Relaxed structures: arsenene on PbI2

In the stack, the two sheets are strained by up to about 3% to share a cell.

The stack (As14I8Pb4), relaxed in r2SCAN+rVV10:
26
Lattice="9.2807 0 0 -4.6404 8.0374 0 0 0 22.8922" pbc="T T F"
I 0.001 2.678 7.038
I 4.639 2.678 7.038
I -2.32 6.698 7.038
I 2.32 6.699 7.038
Pb -0.001 0.001 8.882
Pb 4.64 0 8.88
Pb -2.32 4.02 8.881
Pb 2.321 4.017 8.881
I 2.32 1.345 10.739
I 6.966 1.341 10.737
I -0.006 5.355 10.714
I 4.641 5.355 10.739
As 5.605 0.931 14.508
As -0.349 2.087 14.5
As 2.962 3.236 14.499
As 6.282 4.378 14.499
As 0.315 5.531 14.531
As 3.618 6.682 14.505
As -2.34 7.815 14.506
As 0.31 0.171 15.897
As 3.62 1.32 15.898
As 6.938 2.465 15.893
As 0.977 3.61 15.904
As 4.289 4.763 15.89
As -1.682 5.906 15.909
As 1.638 7.066 15.913
